Relaxed structures: Er3Si5 on AlAs(001)

The contact is strained to fit the semiconductor's face, in one or more orientations, and the learned potential PET-MAD chose the terminations. DFT then relaxed each cell, with the semiconductor's middle held.

A periodic cell with two interfaces (Al48As54Er31Si40), relaxed in r2SCAN:
173
Lattice="0 8.0275 0 -12.0413 0 0 -3.8965 1.9978 39.4984" pbc="T T T"
As -8.027 2.007 0
As -4.014 2.007 0
As 0 2.007 0
As -8.027 6.021 0
As -4.014 6.021 0
As 0 6.021 0
Al -10.034 2.007 1.419
Al -6.021 2.007 1.419
Al -2.007 2.007 1.419
Al -10.034 6.021 1.419
Al -6.021 6.021 1.419
Al -2.007 6.021 1.419
As -10.034 4.014 2.838
As -6.021 4.014 2.838
As -2.007 4.014 2.838
As -10.034 8.028 2.838
As -6.021 8.028 2.838
As -2.007 8.028 2.838
Al -12.041 4.014 4.257
Al -8.027 4.014 4.257
Al -4.014 4.014 4.257
Al -12.041 8.028 4.257
Al -8.027 8.028 4.257
Al -4.014 8.028 4.257
As -12.07 2.014 5.67
As -8.069 2.012 5.697
As -3.989 2.012 5.695
As -12.033 6.015 5.684
As -8.04 6.016 5.675
As -3.973 6.014 5.696
Al -6.017 6.005 7.048
Al -10.103 2.041 7.144
Al -6.029 2.014 7.053
Al -10.032 6.008 7.136
Al -1.988 2.018 7.177
Al -1.967 6.01 7.171
As -10.086 8.023 8.507
As -5.987 8.031 8.506
As -10.068 4.044 8.612
As -6.027 3.994 8.55
As -1.936 4.019 8.615
As -1.962 8.023 8.57
Al -8.11 0.737 9.747
Al -8.112 3.261 9.932
Al -3.951 3.958 10.018
Al -3.936 8.081 10.025
Al -12.008 8.038 10.076
Al -12.007 4.028 10.204
Er -6.721 6.039 10.434
As -4.046 2.006 11.43
As -4.125 6.018 11.399
As -11.863 1.952 11.533
As -11.952 6.101 11.544
As -7.889 7.973 12.127
As -7.825 4.05 12.336
Er -1.981 2.042 13.436
Er -9.746 2.059 13.447
Er -9.796 5.971 13.432
Er -5.966 1.979 13.509
Er -2.028 5.974 13.479
Er -5.936 6.045 13.704
Si -11.933 4.019 14.471
Si -3.913 3.998 14.54
Si -3.92 8.036 14.527
Si -7.906 8.019 14.691
Si -9.795 4.013 15.612
Si -10.164 8.024 15.558
Si -1.796 8.025 15.626
Si -6.011 3.988 15.754
Si -1.898 4.007 15.768
Si -5.873 8.043 15.882
Er -3.885 1.998 16.743
Er -3.891 6.019 16.748
Er -11.955 2.034 16.803
Er -11.961 5.986 16.809
Er -7.906 1.976 16.862
Er -7.904 6.034 16.872
Si -9.934 4.007 17.947
Si -9.928 8.02 17.915
Si -2.206 8.021 18.027
Si -5.585 4.001 18.093
Si -2.273 4.006 18.118
Si -5.464 8.022 18.212
Si -12.059 4.008 18.968
Si -7.812 4.005 19.002
Si -12.039 8.025 18.954
Si -7.782 8.024 18.964
Er -13.879 1.992 20.185
Er -9.934 1.965 20.178
Er -5.972 2.014 20.214
Er -13.879 6.024 20.184
Er -5.974 6.002 20.214
Er -9.935 6.051 20.178
Si -3.9 4.009 20.973
Si -3.904 8.022 21.032
Si -11.807 4.007 21.298
Si -8.063 4.008 21.327
Si -11.872 8.021 21.291
Si -7.985 8.022 21.294
Si -13.994 4.008 22.372
Si -5.859 4.009 22.386
Si -13.979 8.023 22.371
Si -5.871 8.021 22.369
Si -9.928 8.023 22.928
Er -12.011 2.039 23.436
Er -7.839 2.037 23.44
Er -3.903 1.977 23.406
Er -12.011 5.978 23.436
Er -7.839 5.98 23.44
Er -3.903 6.039 23.406
Si -9.925 4.008 24.227
Si -13.89 8.022 24.712
Si -5.955 8.021 24.708
Si -14.163 4.009 24.755
Si -5.686 4.007 24.763
Si -8.435 8.022 25.245
Si -11.413 8.022 25.25
Si -11.895 4.008 25.578
Si -7.955 4.009 25.585
Er -9.923 2.053 26.551
Er -9.922 5.964 26.551
Er -13.828 1.98 26.792
Er -6.017 1.982 26.797
Er -13.828 6.035 26.793
Er -6.016 6.032 26.798
As -3.898 4.007 27.871
As -3.904 8.02 27.898
As -11.99 8.02 28.031
As -7.853 8.02 28.035
As -12.017 4.007 28.115
As -7.815 4.007 28.125
Al -9.915 4.006 29.525
Al -9.92 8.02 29.472
Al -14.111 4.006 29.582
Al -5.723 4.006 29.587
Al -14.042 8.019 29.558
Al -5.803 8.019 29.561
As -9.919 1.988 30.92
As -9.919 6.023 30.919
As -13.97 1.995 30.982
As -5.866 1.994 30.985
As -13.97 6.016 30.982
As -5.866 6.016 30.986
Al -11.928 2 32.367
Al -7.909 2 32.367
Al -3.897 1.994 32.439
Al -11.928 6.011 32.367
Al -7.909 6.011 32.367
Al -3.897 6.016 32.439
As -11.922 4.005 33.796
As -7.913 4.005 33.796
As -3.896 4.005 33.838
As -11.924 8.019 33.795
As -7.911 8.019 33.795
As -3.896 8.019 33.843
Al -13.931 4.005 35.241
Al -9.917 4.005 35.241
Al -5.903 4.005 35.241
Al -13.931 8.018 35.241
Al -9.917 8.018 35.241
Al -5.903 8.018 35.241
As -13.931 1.998 36.66
As -9.917 1.998 36.66
As -5.903 1.998 36.66
As -13.931 6.012 36.66
As -9.917 6.012 36.66
As -5.903 6.012 36.66
Al -11.924 1.998 38.079
Al -7.91 1.998 38.079
Al -3.897 1.998 38.079
Al -11.924 6.012 38.079
Al -7.91 6.012 38.079
Al -3.897 6.012 38.079

A periodic cell with two interfaces (Al48As54Er30Si40), relaxed in r2SCAN:
172
Lattice="8.0275 0 0 0 12.0413 0 0.0134 -4.0281 38.7569" pbc="T T T"
As 0 2.007 0
As 4.014 2.007 0
As 0 6.021 0
As 4.014 6.021 0
As 0 10.034 0
As 4.014 10.034 0
Al 2.007 2.007 1.419
Al 6.021 2.007 1.419
Al 2.007 6.021 1.419
Al 6.021 6.021 1.419
Al 2.007 10.034 1.419
Al 6.021 10.034 1.419
As 2.007 0 2.838
As 6.021 0 2.838
As 2.007 4.014 2.838
As 6.021 4.014 2.838
As 2.007 8.027 2.838
As 6.021 8.027 2.838
Al 4.014 0 4.257
Al 8.027 0 4.257
Al 4.014 4.014 4.257
Al 8.027 4.014 4.257
Al 4.014 8.027 4.257
Al 8.027 8.027 4.257
As 0.001 2.005 5.705
As 4.015 2.013 5.699
As 0.001 6.026 5.694
As 4.015 6.016 5.686
As 0.001 10.038 5.683
As 4.015 10.026 5.687
Al 2.012 2.01 7.139
Al 6.019 2.01 7.139
Al 2.016 6.027 7.121
Al 6.015 6.027 7.121
Al 2.003 10.023 7.113
Al 6.027 10.023 7.113
As 2.044 -0.018 8.549
As 5.989 -0.018 8.548
As 1.985 4.03 8.569
As 6.048 4.03 8.569
As 2.009 8.027 8.558
As 6.024 8.027 8.558
Al 0.003 -0.076 9.896
Al 4.017 4.079 9.944
Al 4.017 -0.099 10.035
Al 0.003 4.095 10.046
Al 0.003 7.887 9.988
Al 4.017 8.173 9.981
As 0.004 1.919 11.421
As 4.018 2.054 11.447
As 4.018 6.106 11.407
As 0.004 9.97 11.378
As 0.004 5.998 11.68
As 4.018 10.044 11.674
Er 1.944 -0.019 12.912
Er 6.095 -0.018 12.912
Er 2.068 3.979 12.926
Er 5.971 3.979 12.926
Er 2.008 8.017 12.866
Er 6.03 8.017 12.866
Si 4.019 5.93 13.933
Si 0.005 10.052 13.937
Si 0.006 1.992 13.956
Si 4.02 1.995 13.983
Si 4.02 -0.166 14.943
Si 4.019 8.16 14.938
Si 0.006 4.127 14.956
Si 0.005 7.859 14.954
Si 0.006 0.01 15.286
Si 4.019 3.941 15.333
Er 2.007 1.978 16.081
Er 6.032 1.979 16.081
Er 1.993 6.007 16.108
Er 6.047 6.006 16.108
Er 2.034 10.007 16.118
Er 6.005 10.006 16.118
Si 4.02 0.179 17.297
Si 0.006 3.806 17.299
Si 4.02 7.878 17.289
Si 0.006 8.135 17.303
Si 4.019 2.622 17.998
Si 0.006 -1.587 18.11
Si 0.006 1.387 18.051
Si 4.02 5.578 18.12
Si 0.006 5.974 18.25
Si 4.019 10.023 18.27
Er 2.072 -0.058 19.44
Er 5.968 -0.059 19.44
Er 1.969 4.015 19.426
Er 6.071 4.015 19.426
Er 1.981 8.003 19.433
Er 6.059 8.003 19.433
Si 0.006 1.969 20.399
Si 4.02 2 20.359
Si 8.034 -2.095 20.46
Si 4.02 6.12 20.467
Si 8.034 6.1 20.572
Si 4.02 9.789 20.612
Si 4.02 -0.035 21.645
Si 8.034 -0.048 21.612
Si 4.02 3.997 21.617
Si 8.034 4.001 21.625
Si 8.033 8.018 22.142
Er 2.044 -1.962 22.685
Er 5.995 -1.962 22.686
Er 1.99 1.988 22.663
Er 6.051 1.988 22.662
Er 2.072 5.948 22.669
Er 5.968 5.948 22.669
Si 4.02 8.018 23.528
Si 8.035 -0.057 23.941
Si 0.008 4.065 23.949
Si 4.021 0.224 23.994
Si 4.021 3.758 23.98
Si 8.034 6.574 24.432
Si 8.034 9.47 24.464
Si 4.02 -2.042 24.889
Si 4.019 6.029 24.857
Er 2.045 8.006 25.82
Er 5.993 8.006 25.821
Er 2 -0.116 26.028
Er 6.044 -0.117 26.028
Er 1.991 4.107 26.026
Er 6.053 4.108 26.026
As 0.012 1.995 27.188
As 4.026 1.995 27.171
As 0.012 -2.034 27.255
As 0.012 6.024 27.267
As 4.026 -2.033 27.371
As 4.026 6.015 27.358
Al 2.022 1.994 28.745
Al 6.03 1.994 28.745
Al 1.941 -1.997 28.839
Al 6.112 -1.997 28.839
Al 1.938 5.984 28.844
Al 6.114 5.984 28.844
As 2.016 0.018 30.229
As 6.038 0.018 30.229
As 2.017 3.967 30.231
As 6.038 3.967 30.23
As 2.011 8.015 30.219
As 6.043 8.015 30.219
Al 4.027 -0.006 31.647
Al 4.027 3.992 31.648
Al 4.027 8.015 31.635
Al 0.013 0.004 31.656
Al 0.013 3.981 31.656
Al 0.013 8.014 31.655
As 0.013 -2.015 33.071
As 4.027 -2.021 33.065
As 0.013 1.993 33.092
As 4.027 1.993 33.08
As 0.013 6 33.071
As 4.027 6.008 33.065
Al 2.02 -2.021 34.5
Al 6.034 -2.021 34.5
Al 2.02 1.992 34.5
Al 6.034 1.992 34.5
Al 2.02 6.006 34.5
Al 6.034 6.006 34.5
As 2.02 -0.014 35.919
As 6.034 -0.014 35.919
As 2.02 3.999 35.919
As 6.034 3.999 35.919
As 2.02 8.013 35.919
As 6.034 8.013 35.919
Al 0.013 -0.014 37.338
Al 4.027 -0.014 37.338
Al 0.013 3.999 37.338
Al 4.027 3.999 37.338
Al 0.013 8.013 37.338
Al 4.027 8.013 37.338
